Relaxed structures: I4/mmm Ba3In2O6(001) on Pm-3m Mg3NF3(100)

1 cell of Ba3In2O6(001) on 1 of Mg3NF3(100), with [100] along [010]; the film is strained by −0.3% and −0.3% in the plane and +0.3% along its normal. The learned potential PET-MAD placed the film on the substrate, for up to three pairs of terminations. DFT then relaxed up to 6 Å on each side of the interface, with the rest of the substrate held and the rest of the film rigid, and the same atoms of each slab alone.

The interface (9 Ba, 15 F, 6 In, 15 Mg, 5 N and 18 O atoms), relaxed in r2SCAN+rVV10:
68
Lattice="4.1812 0 0 0 4.1812 0 0 0 64.8" pbc="T T F"
F 4.177 4.178 6.814
Mg 4.176 2.087 7.025
Mg 2.086 4.178 7.025
N 2.085 2.088 7.063
Mg 2.087 2.088 9.155
F 4.178 2.087 9.162
F 2.086 4.179 9.162
F 0 0 11.268
N 2.09 2.09 11.264
Mg 4.18 2.089 11.257
Mg 2.091 4.18 11.256
F 2.091 0 13.359
F 0 2.091 13.359
Mg 2.091 2.091 13.359
F 0 0 15.45
Mg 2.091 0 15.45
Mg 0 2.091 15.45
N 2.091 2.091 15.45
F 2.091 0 17.54
F 0 2.091 17.54
Mg 2.091 2.091 17.54
F 0 0 19.631
Mg 2.091 0 19.631
Mg 0 2.091 19.631
N 2.091 2.091 19.631
F 2.091 0 21.732
F 0.001 2.091 21.732
Mg 2.091 2.091 21.732
Mg 2.092 0 23.834
Mg 0.001 2.091 23.834
N 2.092 2.091 23.832
F 0.001 0 23.853
F 2.092 0.001 25.928
F 0.002 2.091 25.928
Mg 2.092 2.091 25.941
O 2.092 2.09 27.882
Ba 0.004 0.001 28.048
In 2.094 2.091 29.932
O 2.095 0 30.281
O 0.004 2.091 30.281
Ba 0.006 0 32.085
O 2.098 0 33.894
O 0.004 2.091 33.895
In 2.095 2.091 34.294
Ba 0.005 0 36.042
O 2.095 2.091 36.379
O 0.005 4.181 38.595
Ba 2.095 2.09 38.931
In 0.005 4.181 40.679
O 2.095 0.001 41.079
O 0.007 2.09 41.079
Ba 2.096 2.091 42.889
O 2.095 0 44.701
O 0.007 2.091 44.699
In 0.004 0 45.099
Ba 2.095 2.091 46.847
O 0.004 0 47.184
O 2.095 2.09 49.4
Ba 0.005 0 49.737
In 2.095 2.09 51.485
O 0.004 2.092 51.884
O 2.097 4.181 51.884
Ba 0.005 4.181 53.7
O 2.095 0.001 55.513
O 0.005 2.09 55.512
In 2.096 2.092 55.916
Ba 0.007 4.179 57.658
O 2.091 2.096 57.976

The strained slab of I4/mmm Ba3In2O6(001) alone (9 Ba, 6 In and 18 O atoms), relaxed in r2SCAN+rVV10:
33
Lattice="4.1812 0 0 0 4.1812 0 0 0 43.2" pbc="T T F"
O 1.966 2.087 6.514
Ba 0.104 4.174 6.827
In 2.111 2.086 8.573
O 0.009 2.082 8.985
O 2.093 4.176 8.973
Ba 0.012 0.002 10.789
O 2.102 0 12.604
O 0.008 2.091 12.605
In 2.099 2.091 13.004
Ba 0.009 0 14.752
O 2.099 2.091 15.088
O 0.009 0 17.304
Ba 2.1 2.091 17.641
In 0.009 0 19.389
O 2.099 0.002 19.788
O 0.011 2.09 19.789
Ba 2.101 2.091 21.599
O 2.099 0.001 23.41
O 0.012 2.091 23.409
In 0.009 0 23.809
Ba 2.1 2.091 25.557
O 0.009 0 25.894
O 2.099 2.091 28.11
Ba 0.009 0 28.446
In 2.1 2.09 30.195
O 2.102 0 30.594
O 0.009 2.092 30.594
Ba 0.009 0 32.41
O 2.099 0.001 34.223
O 0.009 2.09 34.222
In 2.101 2.093 34.625
Ba 0.012 4.179 36.367
O 2.096 2.096 36.686

The interface (9 Ba, 15 F, 6 In, 15 Mg, 5 N and 18 O atoms), relaxed in r2SCAN+rVV10:
68
Lattice="4.1812 0 0 0 4.1812 0 0 0 64.8" pbc="T T F"
F 4.176 2.088 6.529
F 2.084 4.179 6.527
Mg 2.087 2.087 6.597
Mg 4.178 2.087 8.625
Mg 2.085 4.179 8.623
N 2.087 2.088 8.651
F 4.178 4.179 8.662
Mg 2.089 2.089 10.741
F 4.179 2.089 10.742
F 2.087 4.18 10.742
F 0 0 12.838
Mg 2.091 0 12.838
Mg 0 2.091 12.838
N 2.091 2.091 12.838
F 2.091 0 14.928
F 0 2.091 14.928
Mg 2.091 2.091 14.928
F 0 0 17.019
Mg 2.091 0 17.019
Mg 0 2.091 17.019
N 2.091 2.091 17.019
F 2.091 0 19.11
F 0 2.091 19.11
Mg 2.091 2.091 19.11
F 0.001 0 21.206
Mg 2.091 0 21.183
Mg 0 2.091 21.238
N 2.091 2.091 21.217
F 2.091 0.001 23.319
F 0 2.091 23.287
Mg 2.091 2.091 23.338
Mg 2.087 0.001 25.253
N 2.09 2.092 25.533
F 0.001 0.002 25.961
Mg 4.179 2.093 26.086
O 0.001 2.094 28.126
Ba 2.079 0.014 28.41
In 4.174 2.101 30.182
O 4.175 0.01 30.549
O 2.083 2.1 30.576
Ba 2.084 0.009 32.374
O 4.176 0.009 34.177
O 2.082 2.1 34.179
In 4.173 2.1 34.577
Ba 2.083 0.009 36.325
O 4.173 2.1 36.662
O 2.083 0.009 38.878
Ba 4.174 2.1 39.215
In 2.083 0.009 40.963
O 4.173 0.011 41.362
O 2.085 2.099 41.362
Ba 4.175 2.1 43.173
O 4.173 0.01 44.984
O 2.086 2.1 44.983
In 2.083 0.009 45.383
Ba 4.174 2.1 47.131
O 2.083 0.009 47.467
O 4.173 2.1 49.683
Ba 2.083 0.009 50.02
In 4.173 2.099 51.768
O 4.175 0.009 52.168
O 2.083 2.101 52.167
Ba 2.083 0.009 53.984
O 4.173 0.01 55.797
O 2.083 2.099 55.795
In 4.175 2.102 56.199
Ba 2.086 0.007 57.941
O 4.17 2.105 58.26
